Relaxed structures from a DFT study of these cases:
- bis(ethylcyclopentadienyl)ruthenium adsorbed on a full inhibitor layer of butanethiol (bound by BuSH + OH* → C4H9S* + H2O; 5.6 per nm²) on Cu2O(100) with 5.6 bridging OH per nm² (a model of copper's native oxide)
- the reaction [C4H9S]* + Ru(EtCp)2 → EtCp* + [C4H9S]Ru(EtCp) (Ru(EtCp)2 = bis(ethylcyclopentadienyl)ruthenium) at a full inhibitor layer of butanethiol (bound by BuSH + OH* → C4H9S* + H2O; 5.6 per nm²) on Cu2O(100) with 5.6 bridging OH per nm² (a model of copper's native oxide)
- bis(ethylcyclopentadienyl)ruthenium adsorbed on a full inhibitor layer of butanethiol (bound by BuSH + OH* → C4H9S* + H2O; 5.6 per nm²), less one molecule per cell, on Cu2O(100) with 5.6 bridging OH per nm² (a model of copper's native oxide)
- the reaction [C4H9S]* + Ru(EtCp)2 → EtCp* + [C4H9S]Ru(EtCp) (Ru(EtCp)2 = bis(ethylcyclopentadienyl)ruthenium) at a full inhibitor layer of butanethiol (bound by BuSH + OH* → C4H9S* + H2O; 5.6 per nm²), less one molecule per cell, on Cu2O(100) with 5.6 bridging OH per nm² (a model of copper's native oxide)

They can include metastable forms and reference structures, such as a clean host or a free molecule. Learned potentials proposed many of the starting structures, and made any amorphous part.

A slab (C42Cu64H90O33RuS7), relaxed in r2SCAN+rVV10 with the first 56 atoms held:
237
Lattice="11.9648 0 0 0 11.9648 0 0 0 32.5" pbc="T T F"
H 2.984 0.804 6.008
H 8.967 0.816 6.012
H 5.975 3.802 6.002
H 11.955 3.81 6.005
H 2.991 6.791 6.003
H 8.97 6.787 6
H 5.982 9.79 6.003
H 11.963 9.783 6.015
O 5.976 2.989 6.521
O 11.957 2.994 6.521
O 2.989 5.976 6.522
O 8.971 5.975 6.521
O 5.98 8.975 6.521
O 11.962 8.967 6.53
O 2.984 11.954 6.526
O 8.966 11.963 6.525
Cu 1.565 0.014 7.71
Cu 4.402 0.014 7.711
Cu 7.549 0.019 7.711
Cu 10.384 0.017 7.71
Cu 1.411 3.013 7.706
Cu 4.558 3.011 7.706
Cu 7.394 3.013 7.707
Cu 10.54 3.014 7.707
Cu 1.57 6.001 7.707
Cu 4.406 5.999 7.708
Cu 7.552 5.999 7.706
Cu 10.388 6.001 7.708
Cu 1.416 8.988 7.714
Cu 4.563 8.997 7.707
Cu 7.397 8.995 7.708
Cu 10.542 8.988 7.713
O 5.975 0.001 8.656
O 2.984 2.989 8.651
O 8.967 2.991 8.653
O 5.98 5.982 8.652
O 11.962 5.983 8.652
O 2.992 8.972 8.655
O 8.968 8.971 8.656
O 11.957 11.963 8.655
Cu 2.983 1.487 9.713
Cu 5.978 1.505 9.71
Cu 8.969 1.488 9.714
Cu 11.959 1.503 9.708
Cu 2.985 4.491 9.708
Cu 5.98 4.481 9.716
Cu 8.97 4.493 9.71
Cu 11.96 4.482 9.714
Cu 2.989 7.469 9.715
Cu 5.978 7.486 9.708
Cu 8.969 7.469 9.718
Cu 11.961 7.485 9.71
Cu 2.986 10.476 9.71
Cu 5.977 10.463 9.717
Cu 8.969 10.476 9.71
Cu 11.958 10.46 9.715
O 0.061 2.99 10.783
O 5.936 2.991 10.782
O 2.992 5.977 10.792
O 8.994 5.981 10.793
O 5.989 8.97 10.796
O 11.955 8.97 10.796
O 3.011 11.96 10.795
O 8.926 11.962 10.79
Cu 1.507 0.003 11.847
Cu 10.428 0.017 11.84
Cu 7.465 3.006 11.79
Cu 10.525 3.002 11.828
Cu 10.496 5.98 11.85
Cu 4.488 -0.001 11.89
Cu 7.465 0.01 11.907
Cu 1.537 2.975 11.876
Cu 4.483 2.981 11.901
Cu 1.522 5.978 11.89
Cu 4.486 5.962 11.86
Cu 7.51 5.984 11.872
Cu 1.486 8.961 11.863
Cu 4.506 8.964 11.879
Cu 7.481 8.985 11.871
Cu 10.483 8.997 11.898
O 8.985 3.025 12.808
O 11.944 0.034 12.858
O 0.013 5.971 12.927
O 5.995 5.966 12.903
O 2.989 8.939 12.91
O 8.973 9.028 12.937
O 5.97 0.02 12.971
O 3.003 2.963 12.971
Cu 9.033 1.461 13.813
Cu 9.169 4.554 13.844
Cu 0.121 10.43 13.842
Cu 0.218 1.548 13.908
Cu 6.144 1.611 13.89
Cu 0.221 4.394 13.904
Cu 6.161 4.421 13.882
Cu 3.228 7.371 13.891
Cu 9.129 7.412 13.863
Cu 6.171 7.512 13.929
Cu 0.067 7.565 13.898
Cu 6.134 10.382 13.923
Cu 3.214 10.477 13.935
Cu 8.991 10.622 13.924
Cu 3.196 1.397 13.965
Cu 3.16 4.528 13.972
O 6.394 3.025 15.072
H 7.327 3.02 15.331
S 9.379 0.132 15.428
S 0.717 2.966 15.41
S 9.626 5.967 15.357
S 6.648 8.949 15.422
S 0.493 9.026 15.389
S 3.665 11.908 15.446
S 3.644 5.978 15.454
H 1.304 5.951 16.097
H 10.123 8.906 16.058
H 7.032 11.943 16.082
H 10.387 2.846 16.169
H 7.347 5.719 16.174
H 4.37 8.707 16.202
H 1.366 11.619 16.153
C 7.957 0.245 16.603
C 8.299 6 16.634
C 2.237 6.153 16.63
C 11.054 9.154 16.577
C 11.342 3.021 16.671
C 5.311 8.973 16.69
C 2.285 11.907 16.669
H 7.878 1.293 16.91
H 8.218 7.043 16.944
H 2.221 7.205 16.926
H 10.998 10.206 16.867
H 2.179 0.977 16.991
H 5.233 10.011 17.018
H 11.339 4.043 17.053
H 4.85 3.002 17.313
H 11.535 1.003 17.379
H 11.246 7.212 17.449
H 8.625 4.055 17.498
H 2.285 4.202 17.514
H 5.63 7.01 17.492
H 2.651 9.955 17.476
H 8.229 10.27 17.461
C 11.571 2.019 17.787
C 8.654 5.107 17.807
C 2.391 5.244 17.834
C 5.619 8.045 17.849
C 11.285 8.257 17.775
C 2.574 10.986 17.839
C 8.21 11.312 17.798
H 4.994 1.355 17.927
H 3.464 2.22 18.074
C 4.549 2.333 18.123
H 9.688 5.305 18.113
H 0.614 2.157 18.198
H 3.402 5.344 18.246
H 6.625 8.26 18.23
H 0.33 8.425 18.166
H 9.206 11.527 18.204
H 3.544 11.246 18.282
H 9.539 2.004 18.479
H 0.364 5.596 18.453
H 9.259 8.326 18.498
H 0.521 10.856 18.464
H 6.173 11.269 18.507
H 3.602 7.991 18.585
H 6.696 5.102 18.694
C 10.538 2.181 18.896
C 1.361 5.585 18.906
C 10.269 8.501 18.886
C 1.495 11.081 18.912
C 7.172 11.488 18.9
C 7.725 5.326 18.995
C 4.605 8.197 18.978
H 7.144 0.577 19.203
H 10.542 3.222 19.236
H 10.299 9.558 19.175
H 1.436 0.149 19.267
H 7.737 6.387 19.265
H 1.538 6.609 19.258
H 4.589 9.241 19.309
C 4.963 2.875 19.489
H 6.044 3.027 19.519
H 4.511 3.861 19.637
H 10.769 0.211 19.788
H 1.067 3.626 19.766
H 1.79 9.112 19.785
H 7.512 9.556 19.827
H 4.868 6.237 19.881
H 10.478 6.57 19.856
H 8.149 3.429 19.966
C 10.764 1.262 20.088
C 1.368 4.626 20.085
C 10.51 7.632 20.113
C 1.746 10.159 20.097
C 7.453 10.609 20.112
C 8.105 4.493 20.211
C 4.878 7.291 20.171
H 2.36 4.543 20.536
H 11.491 7.834 20.549
H 11.726 1.467 20.567
C 4.579 1.979 20.625
H 2.344 2.087 20.63
H 9.086 4.781 20.596
H 5.857 7.501 20.611
H 2.693 10.401 20.584
H 8.408 10.875 20.576
H 9.983 1.393 20.841
H 0.954 10.252 20.845
H 0.671 4.944 20.865
H 9.756 7.81 20.883
H 6.671 10.708 20.867
H 7.376 4.617 21.014
H 4.126 7.427 20.953
C 3.246 1.672 21.053
H 6.546 1.229 21.382
C 5.468 1.217 21.452
C 3.314 0.737 22.13
H 5.485 5.231 22.335
C 4.692 0.453 22.379
H 2.474 0.311 22.658
Ru 4.338 2.57 22.717
H 2.826 5.08 22.756
C 4.993 4.615 23.074
H 5.076 11.746 23.132
H 7.614 3.865 23.214
C 3.586 4.537 23.296
H 7.244 1.453 23.841
C 5.654 3.745 24.002
C 7.134 3.59 24.157
C 3.363 3.617 24.366
H 8.666 2.138 24.648
C 7.579 2.192 24.571
C 4.634 3.132 24.8
H 2.404 3.34 24.776
H 7.486 4.316 24.9
H 7.165 1.913 25.541
H 4.794 2.419 25.594
